Relaxed structures from a DFT study of Ti at the coincidence interface of Cu(111) with Al-terminated α-Al2O3(0001)

They can include metastable forms and reference structures, such as a clean host or a free molecule. Learned potentials proposed many of the starting structures, and made any amorphous part.

A periodic cell (Al32Cu94O48Ti, net moment 0.6 μB), relaxed in r2SCAN with the first 29 atoms held:
175
Lattice="8.8491 2.1896 0 -6.3208 6.5688 0 0 0 25.072" pbc="T T T"
O 0.329 1.472 20.946
O -5.209 5.547 20.946
O 1.09 8.306 20.946
O -2.054 2.278 20.986
O 4.766 2.576 20.965
O 2.378 3.343 20.965
O -0.176 3.919 20.971
O -2.837 4.761 20.971
O 4.236 5.027 20.965
O 1.584 5.838 20.986
O -0.777 6.645 20.971
O -3.319 7.209 20.986
Al 1.89 1.812 21.514
Al 6.335 2.918 21.514
Al -1.263 5.108 21.515
Al 3.155 6.215 21.514
Cu -2.489 2.88 23.58
Cu 0.013 2.957 23.582
Cu -3.765 5.079 23.582
Cu 1.279 5.161 23.58
Cu -2.58 7.284 23.58
Cu -0.038 7.289 23.582
Cu 2.517 2.939 23.73
Cu 5.046 2.898 23.73
Cu 3.817 5.109 23.73
Cu 1.235 0.764 23.788
Cu 7.571 2.875 23.788
Cu 2.574 7.307 23.788
Cu -1.263 5.108 23.91
Cu -1.236 2.202 0.645
Cu -3.763 6.531 0.644
Cu 1.25 6.554 0.647
Cu 1.262 2.194 0.69
Cu 3.791 2.169 0.658
Cu 6.328 2.152 0.687
Cu -2.543 4.328 0.686
Cu 0.06 4.358 0.679
Cu 2.546 4.381 0.662
Cu 5.082 4.356 0.659
Cu -6.306 6.556 0.728
Cu -1.267 6.599 0.688
Cu 3.83 6.561 0.687
Cu 0.023 1.439 2.741
Cu 2.547 1.426 2.715
Cu 5.074 1.443 2.738
Cu -1.236 3.626 2.721
Cu 1.298 3.626 2.738
Cu 3.818 3.622 2.719
Cu 6.353 3.621 2.715
Cu -5.027 5.808 2.739
Cu -2.504 5.806 2.722
Cu 0.018 5.811 2.72
Cu 2.549 5.819 2.715
Cu 5.076 5.8 2.742
Cu 1.285 7.997 2.739
Cu 1.299 0.688 4.792
Cu -2.49 2.876 4.788
Cu 0.03 2.88 4.79
Cu 2.559 2.885 4.784
Cu 5.089 2.883 4.789
Cu 7.62 2.882 4.797
Cu -3.758 5.069 4.791
Cu -1.231 5.069 4.787
Cu 1.298 5.075 4.786
Cu 3.824 5.068 4.789
Cu -2.498 7.26 4.784
Cu 0.033 7.257 4.781
Cu 2.56 7.259 4.797
Cu 1.305 2.135 6.844
Cu 3.809 2.148 6.838
Cu 6.365 2.138 6.84
Cu -2.486 4.33 6.844
Cu 0.04 4.317 6.838
Cu -1.217 6.517 6.835
Cu 3.833 6.517 6.848
Cu -1.226 2.133 6.874
Cu 2.576 4.344 6.856
Cu 5.106 4.316 6.852
Cu -3.744 6.52 6.862
Cu 1.306 6.516 6.862
Cu 2.577 8.706 6.855
Cu 5.057 1.423 8.836
Cu 0.06 1.379 8.919
Cu -1.241 3.589 8.912
Cu 1.342 3.6 8.874
Cu 3.844 3.59 8.912
Cu 0.055 5.728 8.892
Cu 5.114 5.747 8.869
Cu -5.001 5.773 8.907
Cu -2.439 5.795 8.912
Cu 1.331 7.986 8.897
Cu 2.563 1.388 8.962
Cu 6.385 3.56 8.973
Cu 2.576 5.802 8.965
Cu -0.03 7.251 10.742
Cu 0.123 2.884 10.82
Cu -3.697 4.952 10.824
Cu 5.106 2.8 11.013
Cu 2.579 2.861 10.968
Cu 3.875 5.057 10.957
Cu 1.318 0.641 11.061
Cu -2.483 2.823 11.058
Cu -1.184 5.012 11.076
Cu 1.335 5.055 11.118
Cu -2.464 7.207 11.112
Cu 2.591 7.269 11.07
Cu 7.677 2.819 11.156
Cu -0.853 2.477 12.834
Cu -3.798 6 12.837
Cu 3.806 3.652 12.852
Ti 0.719 6.881 12.957
Al 0.064 0.11 13.547
Al 4.333 1.115 13.589
Al 1.291 4.281 13.57
Al 5.666 5.489 13.601
O 0.746 2.838 14.328
O 5.197 3.977 14.349
O -4.236 4.486 14.306
O 0.236 5.552 14.315
O 2.041 7.298 14.277
O -0.353 7.956 14.26
O -1.065 1.152 14.38
O 3.351 2.294 14.373
O -1.635 3.624 14.356
O 2.79 4.718 14.357
O -2.371 6.178 14.38
O -4.764 6.915 14.384
Al 1.885 1.842 15.321
Al 6.306 2.922 15.287
Al -1.278 5.103 15.3
Al 3.177 6.207 15.282
Al -0.644 2.553 15.625
Al 3.785 3.659 15.631
Al -3.79 5.848 15.629
Al 0.62 6.929 15.73
O 7.3 1.899 16.529
O 4.946 2.566 16.526
O -0.28 4.099 16.53
O 4.141 5.191 16.543
O 1.787 5.862 16.531
O -0.883 6.471 16.547
O 3.539 7.567 16.523
O 2.87 0.808 16.563
O 0.513 1.497 16.557
O 2.287 3.194 16.556
O 6.706 4.277 16.55
O -2.645 4.772 16.552
Al 0.004 0.007 17.462
Al 4.41 1.101 17.476
Al -3.162 3.285 17.466
Al 1.26 4.375 17.472
Al 1.893 1.828 17.92
Al 6.314 2.928 17.913
Al -1.273 5.105 17.92
Al 3.167 6.204 17.911
O 2.113 7.394 18.745
O -0.978 1.037 18.755
O 3.45 2.135 18.769
O 0.848 3.021 18.761
O -1.777 3.607 18.765
O 5.271 4.114 18.763
O -4.132 4.326 18.757
O 2.645 4.708 18.763
O 0.288 5.417 18.758
O -2.306 6.304 18.769
O -4.935 6.891 18.757
O -0.512 7.988 18.751
Al -0.636 2.553 19.811
Al 3.791 3.651 19.82
Al -3.79 5.842 19.812
Al 0.634 6.931 19.809
Al 4.432 1.101 20.048
Al 1.265 4.37 20.047
Al 5.68 5.477 20.046
Al -6.32 6.568 20.03

A periodic cell (Al32Cu94O48Ti), relaxed in r2SCAN with the first 29 atoms held:
175
Lattice="8.8491 2.1896 0 -6.3208 6.5688 0 0 0 25.072" pbc="T T T"
O 0.329 1.472 20.946
O -5.209 5.547 20.946
O 1.09 8.306 20.946
O -2.054 2.278 20.986
O 4.766 2.576 20.965
O 2.378 3.343 20.965
O -0.176 3.919 20.971
O -2.837 4.761 20.971
O 4.236 5.027 20.965
O 1.584 5.838 20.986
O -0.777 6.645 20.971
O -3.319 7.209 20.986
Al 1.89 1.812 21.514
Al 6.335 2.918 21.514
Al -1.263 5.108 21.515
Al 3.155 6.215 21.514
Cu -2.489 2.88 23.58
Cu 0.013 2.957 23.582
Cu -3.765 5.079 23.582
Cu 1.279 5.161 23.58
Cu -2.58 7.284 23.58
Cu -0.038 7.289 23.582
Cu 2.517 2.939 23.73
Cu 5.046 2.898 23.73
Cu 3.817 5.109 23.73
Cu 1.235 0.764 23.788
Cu 7.571 2.875 23.788
Cu 2.574 7.307 23.788
Cu -1.263 5.108 23.91
Cu -1.25 2.21 0.645
Cu -3.777 6.539 0.644
Cu 1.235 6.563 0.644
Cu 1.247 2.202 0.688
Cu 3.777 2.179 0.658
Cu 6.315 2.161 0.688
Cu -2.558 4.336 0.683
Cu 0.047 4.369 0.684
Cu 2.532 4.391 0.659
Cu 5.069 4.364 0.659
Cu -1.283 6.608 0.684
Cu 3.816 6.571 0.688
Cu 2.528 8.754 0.731
Cu 2.52 1.441 2.713
Cu -0.004 1.456 2.744
Cu 5.045 1.459 2.737
Cu -1.261 3.642 2.718
Cu 1.274 3.641 2.737
Cu 3.79 3.639 2.717
Cu 6.328 3.638 2.713
Cu -5.053 5.825 2.744
Cu -2.531 5.822 2.717
Cu -0.009 5.832 2.718
Cu 2.521 5.837 2.713
Cu 5.05 5.816 2.737
Cu 1.256 8.014 2.743
Cu 1.26 0.713 4.8
Cu -2.528 2.903 4.782
Cu -0.005 2.909 4.789
Cu 2.523 2.905 4.781
Cu 5.051 2.907 4.782
Cu 7.581 2.908 4.8
Cu -3.796 5.093 4.79
Cu -1.27 5.095 4.777
Cu 1.257 5.103 4.782
Cu 3.786 5.095 4.782
Cu -2.54 7.28 4.781
Cu -0.009 7.284 4.79
Cu 2.519 7.286 4.8
Cu 1.254 2.168 6.846
Cu 3.768 2.167 6.834
Cu 6.314 2.172 6.846
Cu 5.058 4.349 6.835
Cu -2.532 4.367 6.837
Cu -0.017 4.362 6.837
Cu 2.524 4.375 6.834
Cu -1.272 6.542 6.837
Cu 3.782 6.553 6.845
Cu -1.271 2.173 6.87
Cu -3.801 6.546 6.87
Cu 1.25 6.552 6.868
Cu 2.52 8.739 6.869
Cu 5.017 1.435 8.847
Cu 1.27 3.654 8.848
Cu 5.061 5.794 8.847
Cu -0.001 1.429 8.928
Cu 2.497 1.428 8.946
Cu -1.308 3.642 8.921
Cu 3.782 3.626 8.864
Cu 6.329 3.615 8.949
Cu -5.076 5.811 8.931
Cu -2.51 5.837 8.925
Cu -0.008 5.779 8.922
Cu 2.517 5.84 8.942
Cu 1.253 8.018 8.932
Cu 0.048 2.976 10.819
Cu -3.762 4.99 10.833
Cu -0.114 7.278 10.827
Cu 5.024 2.836 10.926
Cu 2.482 2.94 10.928
Cu 3.834 5.093 10.915
Cu 1.215 0.715 11.089
Cu -2.557 2.841 11.116
Cu 7.585 2.856 11.095
Cu -1.278 5.078 11.077
Cu 1.303 5.1 11.115
Cu -2.576 7.309 11.107
Cu 2.546 7.302 11.083
Cu -0.817 2.385 12.824
Cu -3.839 6.065 12.827
Cu 0.863 6.852 12.825
Ti 3.796 3.648 12.983
Al -3.103 3.416 13.554
Al 1.123 4.357 13.558
Al -1.807 7.547 13.551
Al 2.53 8.755 13.602
O 3.418 2.257 14.27
O 0.776 2.851 14.331
O 5.186 4.018 14.272
O -4.235 4.467 14.331
O 2.778 4.666 14.274
O -0.332 8 14.332
O -1.061 1.155 14.377
O -1.596 3.616 14.374
O 0.195 5.562 14.374
O -2.386 6.141 14.373
O -4.785 6.906 14.376
O 2.057 7.257 14.375
Al 1.887 1.824 15.292
Al 6.325 2.907 15.292
Al -1.263 5.107 15.328
Al 3.168 6.21 15.293
Al -0.63 2.552 15.626
Al -3.792 5.836 15.626
Al 0.632 6.933 15.626
Al 3.793 3.648 15.736
O 2.887 0.819 16.529
O 4.945 2.569 16.527
O 2.283 3.188 16.527
O 6.696 4.277 16.53
O 4.152 5.185 16.527
O 1.797 5.847 16.53
O 0.524 1.488 16.553
O 7.298 1.895 16.553
O -0.284 4.08 16.561
O -2.642 4.773 16.561
O -0.863 6.469 16.561
O 3.559 7.559 16.552
Al -3.15 3.288 17.474
Al 1.256 4.383 17.474
Al -6.32 6.567 17.459
Al -1.896 7.651 17.473
Al 1.892 1.817 17.916
Al 6.33 2.917 17.916
Al -1.263 5.108 17.924
Al 3.159 6.211 17.916
O -0.97 1.042 18.756
O 3.451 2.133 18.755
O 0.857 3.018 18.758
O -1.775 3.607 18.769
O 5.277 4.109 18.755
O -4.133 4.316 18.758
O 2.653 4.702 18.755
O 0.293 5.415 18.769
O -2.307 6.302 18.769
O -4.93 6.887 18.756
O 2.112 7.394 18.756
O -0.514 7.988 18.758
Al -0.633 2.554 19.813
Al 3.793 3.648 19.819
Al -3.79 5.839 19.813
Al 0.634 6.931 19.813
Al 4.432 1.1 20.048
Al 1.267 4.37 20.048
Al 5.681 5.475 20.048
Al -6.32 6.568 20.031

A periodic cell (Al32Cu95O48Ti, net moment 0.4 μB), relaxed in r2SCAN with the first 29 atoms held:
176
Lattice="8.8491 2.1896 0 -6.3208 6.5688 0 0 0 25.072" pbc="T T T"
O 0.329 1.472 20.946
O -5.209 5.547 20.946
O 1.09 8.306 20.946
O -2.054 2.278 20.986
O 4.766 2.576 20.965
O 2.378 3.343 20.965
O -0.176 3.919 20.971
O -2.837 4.761 20.971
O 4.236 5.027 20.965
O 1.584 5.838 20.986
O -0.777 6.645 20.971
O -3.319 7.209 20.986
Al 1.89 1.812 21.514
Al 6.335 2.918 21.514
Al -1.263 5.108 21.515
Al 3.155 6.215 21.514
Cu -2.489 2.88 23.58
Cu 0.013 2.957 23.582
Cu -3.765 5.079 23.582
Cu 1.279 5.161 23.58
Cu -2.58 7.284 23.58
Cu -0.038 7.289 23.582
Cu 2.517 2.939 23.73
Cu 5.046 2.898 23.73
Cu 3.817 5.109 23.73
Cu 1.235 0.764 23.788
Cu 7.571 2.875 23.788
Cu 2.574 7.307 23.788
Cu -1.263 5.108 23.91
Cu -1.238 2.203 0.636
Cu 3.788 2.167 0.644
Cu 2.543 4.382 0.649
Cu 5.082 4.355 0.646
Cu -3.765 6.528 0.631
Cu 1.247 6.554 0.637
Cu 1.258 2.195 0.678
Cu 6.325 2.151 0.676
Cu -2.547 4.325 0.672
Cu 0.059 4.36 0.669
Cu -1.27 6.6 0.676
Cu 3.828 6.561 0.675
Cu 2.538 8.746 0.718
Cu 0.017 1.439 2.722
Cu 2.541 1.422 2.688
Cu 5.068 1.441 2.72
Cu -1.238 3.63 2.697
Cu 1.295 3.625 2.717
Cu 3.812 3.617 2.688
Cu 6.349 3.621 2.693
Cu -5.034 5.807 2.716
Cu -2.509 5.803 2.696
Cu 0.012 5.814 2.702
Cu 2.543 5.82 2.693
Cu 5.071 5.798 2.715
Cu 1.276 7.999 2.722
Cu -2.49 2.884 4.746
Cu 2.556 2.876 4.745
Cu 3.817 5.059 4.741
Cu -2.508 7.252 4.748
Cu 1.291 0.686 4.76
Cu 0.023 2.886 4.757
Cu 5.085 2.879 4.753
Cu 7.61 2.887 4.773
Cu -3.765 5.067 4.752
Cu -1.239 5.075 4.76
Cu 1.288 5.079 4.755
Cu 0.026 7.26 4.765
Cu 2.548 7.259 4.765
Cu -1.234 2.147 6.837
Cu 1.292 2.135 6.79
Cu 3.813 2.131 6.789
Cu 6.354 2.142 6.822
Cu -2.492 4.34 6.804
Cu 0.022 4.332 6.802
Cu 2.561 4.334 6.788
Cu 5.115 4.321 6.777
Cu -3.761 6.508 6.817
Cu -1.229 6.524 6.811
Cu 1.293 6.518 6.842
Cu 3.82 6.496 6.78
Cu 2.556 8.702 6.812
Cu 5.054 1.418 8.84
Cu 1.306 3.611 8.8
Cu 3.868 3.608 8.771
Cu -5.04 5.721 8.815
Cu 5.118 5.747 8.797
Cu 0.037 1.381 8.85
Cu 2.547 1.386 8.865
Cu -1.244 3.598 8.894
Cu 6.386 3.575 8.932
Cu 0.031 5.742 8.876
Cu -2.456 5.806 8.88
Cu 2.555 5.77 8.906
Cu 1.306 7.978 8.893
Cu 2.638 2.965 10.749
Cu 0.163 2.862 10.813
Cu -3.722 4.944 10.751
Cu -0.075 7.233 10.774
Cu 1.267 0.514 10.858
Cu 5.106 2.829 10.934
Cu 3.888 5.076 10.864
Cu -2.496 2.84 11.04
Cu -1.221 5.015 11.028
Cu 2.531 7.213 11.025
Cu 7.652 2.818 11.088
Cu 1.308 5.047 11.099
Cu -2.537 7.251 11.106
Ti 1.881 1.87 12.789
Cu -0.892 2.397 12.791
Cu 3.806 3.69 12.777
Cu -3.785 5.912 12.799
Cu 0.838 6.865 12.801
Al 8.743 2.169 13.562
Al -3.166 3.299 13.617
Al 1.279 4.495 13.597
Al -1.823 7.585 13.571
O 1.486 0.45 14.249
O 0.879 2.874 14.231
O 3.305 2.189 14.258
O 5.173 3.974 14.347
O -4.221 4.505 14.32
O -0.324 8.001 14.315
O -1.058 1.177 14.411
O -1.608 3.603 14.372
O 2.817 4.713 14.385
O 0.191 5.569 14.384
O -2.389 6.168 14.414
O 2.051 7.261 14.385
Al 6.291 2.909 15.294
Al -1.258 5.102 15.315
Al 3.174 6.223 15.304
Al 1.892 1.835 15.429
Al 3.796 3.697 15.634
Al -3.754 5.816 15.647
Al 0.627 6.936 15.638
Al -0.688 2.546 15.651
O 4.91 2.568 16.516
O -0.264 4.07 16.534
O 3.564 7.598 16.522
O 2.865 0.795 16.558
O 0.506 1.505 16.551
O 7.285 1.902 16.555
O 2.303 3.196 16.554
O 6.682 4.272 16.564
O -2.627 4.756 16.57
O 4.15 5.209 16.555
O 1.794 5.875 16.561
O -0.868 6.465 16.568
Al 8.839 2.189 17.464
Al 1.264 4.392 17.476
Al 5.686 5.475 17.492
Al -1.893 7.661 17.475
Al 6.318 2.921 17.917
Al -1.266 5.112 17.927
Al 3.16 6.203 17.92
Al 1.895 1.829 17.972
O -0.974 1.042 18.756
O 3.455 2.133 18.77
O 0.847 3.025 18.764
O -1.775 3.609 18.772
O 5.273 4.111 18.768
O -4.135 4.326 18.763
O 2.649 4.702 18.767
O 0.29 5.414 18.769
O -2.31 6.305 18.77
O -4.936 6.89 18.76
O 2.116 7.397 18.754
O -0.514 7.99 18.759
Al -0.638 2.555 19.818
Al 3.794 3.652 19.828
Al -3.789 5.84 19.819
Al 0.634 6.931 19.813
Al 8.848 2.189 20.035
Al 4.434 1.1 20.052
Al 1.266 4.372 20.052
Al 5.681 5.477 20.054

A periodic cell (Al32Cu95O48Ti, net moment 0.9 μB), relaxed in r2SCAN with the first 29 atoms held:
176
Lattice="8.8491 2.1896 0 -6.3208 6.5688 0 0 0 25.072" pbc="T T T"
O 0.329 1.472 20.946
O -5.209 5.547 20.946
O 1.09 8.306 20.946
O -2.054 2.278 20.986
O 4.766 2.576 20.965
O 2.378 3.343 20.965
O -0.176 3.919 20.971
O -2.837 4.761 20.971
O 4.236 5.027 20.965
O 1.584 5.838 20.986
O -0.777 6.645 20.971
O -3.319 7.209 20.986
Al 1.89 1.812 21.514
Al 6.335 2.918 21.514
Al -1.263 5.108 21.515
Al 3.155 6.215 21.514
Cu -2.489 2.88 23.58
Cu 0.013 2.957 23.582
Cu -3.765 5.079 23.582
Cu 1.279 5.161 23.58
Cu -2.58 7.284 23.58
Cu -0.038 7.289 23.582
Cu 2.517 2.939 23.73
Cu 5.046 2.898 23.73
Cu 3.817 5.109 23.73
Cu 1.235 0.764 23.788
Cu 7.571 2.875 23.788
Cu 2.574 7.307 23.788
Cu -1.263 5.108 23.91
Cu -1.253 2.211 0.63
Cu -3.775 6.542 0.63
Cu 1.238 6.56 0.63
Cu 1.246 2.203 0.676
Cu 3.777 2.181 0.652
Cu 6.315 2.159 0.675
Cu -2.562 4.336 0.667
Cu 0.051 4.364 0.668
Cu 2.534 4.39 0.652
Cu 5.069 4.363 0.652
Cu -1.28 6.613 0.669
Cu 3.817 6.571 0.676
Cu 2.529 8.754 0.714
Cu 2.519 1.448 2.694
Cu -0.01 1.456 2.711
Cu 5.048 1.461 2.72
Cu -1.265 3.642 2.685
Cu 1.277 3.639 2.719
Cu 3.791 3.639 2.712
Cu 6.324 3.632 2.693
Cu -5.049 5.832 2.711
Cu -2.528 5.826 2.686
Cu -0.004 5.828 2.686
Cu 2.53 5.836 2.694
Cu 5.048 5.817 2.718
Cu 1.261 8.007 2.71
Cu -2.532 2.892 4.741
Cu -0.013 2.903 4.742
Cu -3.795 5.104 4.744
Cu -1.268 5.095 4.725
Cu 1.273 5.102 4.742
Cu -2.544 7.291 4.742
Cu 0.002 7.277 4.744
Cu 1.246 0.729 4.755
Cu 2.523 2.909 4.777
Cu 5.05 2.902 4.778
Cu 7.576 2.885 4.753
Cu 3.793 5.093 4.777
Cu 2.542 7.289 4.756
Cu 0.002 4.359 6.749
Cu -1.28 2.117 6.777
Cu 6.31 2.149 6.827
Cu 1.239 2.186 6.825
Cu 3.763 2.171 6.838
Cu 5.062 4.341 6.839
Cu -2.541 4.356 6.75
Cu 2.533 4.38 6.838
Cu -3.841 6.583 6.783
Cu -1.275 6.559 6.752
Cu 1.304 6.568 6.784
Cu 3.806 6.558 6.826
Cu 2.521 8.738 6.833
Cu -1.282 3.543 8.697
Cu 0.061 5.846 8.708
Cu -2.601 5.868 8.709
Cu -0.005 1.417 8.897
Cu 5.008 1.426 8.855
Cu 2.482 1.454 8.948
Cu 3.784 3.627 8.892
Cu 1.267 3.671 8.855
Cu -5.081 5.821 8.903
Cu 2.55 5.84 8.945
Cu 5.082 5.79 8.855
Cu 1.267 8.017 8.903
Cu 6.318 3.588 8.951
Cu -1.279 5.069 10.428
Cu 0.014 2.977 10.796
Cu -3.736 5.018 10.813
Cu -0.102 7.238 10.806
Cu 3.834 5.092 10.949
Cu 5.031 2.841 10.962
Cu 2.489 2.933 10.961
Cu 1.209 0.72 11.064
Cu 7.584 2.842 11.07
Cu -2.507 2.901 11.087
Cu 1.228 5.105 11.093
Cu -2.545 7.239 11.081
Cu 2.558 7.301 11.056
Ti -1.259 5.112 12.747
Cu -0.806 2.334 12.818
Cu 3.79 3.645 12.838
Cu -3.89 6.082 12.823
Cu 0.903 6.89 12.818
Al 0.002 0 13.626
Al 4.486 1.21 13.556
Al 1.333 4.272 13.565
Al 5.562 5.465 13.558
O -1.67 3.719 14.225
O 0.147 5.452 14.238
O -2.261 6.158 14.228
O -1.051 1.173 14.402
O 3.371 2.267 14.364
O 0.758 2.847 14.371
O 5.201 3.972 14.365
O -4.229 4.487 14.371
O 2.811 4.705 14.364
O -4.776 6.892 14.4
O 2.04 7.259 14.398
O -0.316 7.989 14.37
Al 1.912 1.826 15.311
Al 6.313 2.928 15.312
Al 3.158 6.19 15.311
Al -1.263 5.108 15.408
Al 3.794 3.648 15.64
Al 0.641 6.979 15.649
Al -0.592 2.521 15.652
Al -3.838 5.821 15.652
O 2.904 0.784 16.529
O -0.288 4.074 16.547
O 6.72 4.31 16.529
O -2.647 4.779 16.546
O 1.758 5.851 16.529
O -0.856 6.47 16.548
O 0.542 1.473 16.574
O 7.303 1.918 16.573
O 4.95 2.586 16.562
O 2.296 3.178 16.561
O 4.135 5.181 16.561
O 3.536 7.552 16.573
Al 4.427 1.1 17.474
Al 1.27 4.374 17.474
Al 5.684 5.47 17.474
Al -6.32 6.567 17.487
Al 1.898 1.825 17.924
Al 6.321 2.918 17.924
Al 3.162 6.202 17.924
Al -1.263 5.108 17.964
O -0.975 1.043 18.764
O 3.453 2.128 18.767
O 0.849 3.02 18.761
O -1.777 3.606 18.768
O 5.28 4.113 18.767
O -4.128 4.322 18.761
O 2.648 4.703 18.767
O 0.295 5.414 18.768
O -2.307 6.304 18.769
O -4.928 6.891 18.764
O 2.114 7.39 18.764
O -0.511 7.981 18.761
Al -0.634 2.552 19.818
Al 3.793 3.648 19.822
Al -3.791 5.841 19.818
Al 0.636 6.931 19.818
Al -6.32 6.568 20.039
Al 4.433 1.101 20.051
Al 1.268 4.369 20.051
Al 5.68 5.476 20.052

A periodic cell (Al32Cu94O48Ti, net moment 0.2 μB), relaxed in r2SCAN with the first 29 atoms held:
175
Lattice="8.8491 2.1896 0 -6.3208 6.5688 0 0 0 25.072" pbc="T T T"
O 0.329 1.472 20.946
O -5.209 5.547 20.946
O 1.09 8.306 20.946
O -2.054 2.278 20.986
O 4.766 2.576 20.965
O 2.378 3.343 20.965
O -0.176 3.919 20.971
O -2.837 4.761 20.971
O 4.236 5.027 20.965
O 1.584 5.838 20.986
O -0.777 6.645 20.971
O -3.319 7.209 20.986
Al 1.89 1.812 21.514
Al 6.335 2.918 21.514
Al -1.263 5.108 21.515
Al 3.155 6.215 21.514
Cu -2.489 2.88 23.58
Cu 0.013 2.957 23.582
Cu -3.765 5.079 23.582
Cu 1.279 5.161 23.58
Cu -2.58 7.284 23.58
Cu -0.038 7.289 23.582
Cu 2.517 2.939 23.73
Cu 5.046 2.898 23.73
Cu 3.817 5.109 23.73
Cu 1.235 0.764 23.788
Cu 7.571 2.875 23.788
Cu 2.574 7.307 23.788
Cu -1.263 5.108 23.91
Cu -1.25 2.214 0.647
Cu -3.774 6.542 0.647
Cu 1.237 6.563 0.647
Cu 1.248 2.205 0.69
Cu 3.778 2.181 0.66
Cu 6.316 2.163 0.69
Cu -2.556 4.34 0.688
Cu 0.047 4.37 0.688
Cu 2.532 4.394 0.66
Cu 5.072 4.366 0.66
Cu -6.319 6.566 0.734
Cu -1.279 6.61 0.688
Cu 3.818 6.574 0.69
Cu 2.524 1.445 2.719
Cu -0.002 1.461 2.747
Cu 5.047 1.463 2.746
Cu -1.26 3.647 2.728
Cu 1.277 3.645 2.746
Cu 3.792 3.643 2.718
Cu 6.33 3.642 2.719
Cu -5.049 5.83 2.746
Cu -2.526 5.826 2.728
Cu -0.007 5.833 2.728
Cu 2.524 5.84 2.719
Cu 5.052 5.82 2.746
Cu 1.258 8.016 2.746
Cu 1.263 0.721 4.802
Cu -2.524 2.908 4.794
Cu -0.003 2.915 4.799
Cu 2.531 2.91 4.793
Cu 5.052 2.916 4.793
Cu 7.582 2.913 4.802
Cu -3.792 5.099 4.799
Cu -1.266 5.1 4.802
Cu 1.261 5.108 4.795
Cu 3.787 5.097 4.792
Cu -2.536 7.285 4.795
Cu -0.006 7.288 4.798
Cu 2.524 7.29 4.803
Cu -1.269 2.183 6.882
Cu 1.259 2.179 6.852
Cu 3.776 2.175 6.855
Cu 6.315 2.18 6.852
Cu -2.531 4.374 6.862
Cu -0.011 4.369 6.862
Cu 2.526 4.381 6.855
Cu 5.06 4.361 6.855
Cu -3.796 6.555 6.881
Cu -1.268 6.553 6.862
Cu 1.255 6.559 6.881
Cu 3.787 6.559 6.852
Cu 2.523 8.749 6.862
Cu 0.006 1.433 8.921
Cu 5.023 1.454 8.879
Cu 3.787 3.636 8.896
Cu 1.281 3.658 8.88
Cu -5.079 5.822 8.923
Cu 5.059 5.799 8.879
Cu 1.264 8.032 8.921
Cu 2.5 1.44 8.962
Cu 6.333 3.622 8.962
Cu -1.303 3.662 8.964
Cu -2.496 5.843 8.965
Cu -0.011 5.784 8.964
Cu 2.527 5.849 8.96
Cu 0.098 2.938 10.833
Cu -3.818 4.991 10.838
Cu -0.084 7.354 10.834
Cu 2.511 2.941 10.964
Cu 5.03 2.876 10.963
Cu 3.824 5.09 10.958
Cu 1.253 0.663 11.086
Cu -2.547 2.86 11.089
Cu 7.63 2.926 11.085
Cu 1.307 5.106 11.091
Cu -2.565 7.322 11.088
Cu 2.483 7.318 11.082
Ti -1.268 5.095 11.423
Cu -0.855 2.495 12.854
Cu 3.791 3.645 12.857
Cu -3.726 6.05 12.855
Cu 0.789 6.764 12.854
Al 4.462 1.108 13.626
Al 1.26 4.336 13.627
Al 5.657 5.495 13.627
Al -6.319 6.566 13.617
O -1.061 1.166 14.346
O 3.376 2.265 14.339
O 0.758 2.844 14.325
O 5.198 3.975 14.339
O -4.233 4.486 14.325
O 2.806 4.699 14.339
O -4.776 6.901 14.346
O 2.048 7.251 14.345
O -0.316 7.988 14.325
O -1.635 3.629 14.354
O 0.203 5.524 14.356
O -2.357 6.167 14.355
Al 1.898 1.829 15.286
Al 6.316 2.914 15.286
Al -1.263 5.107 15.321
Al 3.166 6.198 15.286
Al -0.626 2.549 15.628
Al 3.793 3.647 15.627
Al -3.796 5.834 15.628
Al 0.633 6.937 15.628
O 2.881 0.802 16.54
O 0.524 1.481 16.541
O 7.304 1.899 16.541
O 4.946 2.576 16.54
O 2.289 3.184 16.54
O 6.714 4.28 16.539
O 4.145 5.181 16.54
O 1.786 5.86 16.539
O 3.552 7.561 16.541
O -0.283 4.082 16.55
O -2.641 4.771 16.55
O -0.865 6.468 16.55
Al 1.267 4.378 17.461
Al 5.69 5.471 17.461
Al -6.32 6.567 17.455
Al -1.897 7.663 17.461
Al 1.897 1.824 17.902
Al 6.321 2.918 17.902
Al -1.263 5.107 17.918
Al 3.162 6.202 17.902
O -0.975 1.038 18.755
O 3.451 2.13 18.764
O 0.854 3.016 18.758
O -1.776 3.609 18.768
O 5.28 4.11 18.764
O -4.133 4.32 18.758
O 2.65 4.704 18.764
O 0.291 5.413 18.768
O -2.304 6.301 18.768
O -4.931 6.893 18.756
O 2.117 7.392 18.756
O -0.511 7.987 18.758
Al -0.634 2.553 19.802
Al 3.793 3.648 19.809
Al -3.791 5.84 19.802
Al 0.635 6.931 19.802
Al 4.432 1.1 20.039
Al 1.267 4.369 20.039
Al 5.681 5.476 20.039
Al -6.32 6.568 20.024
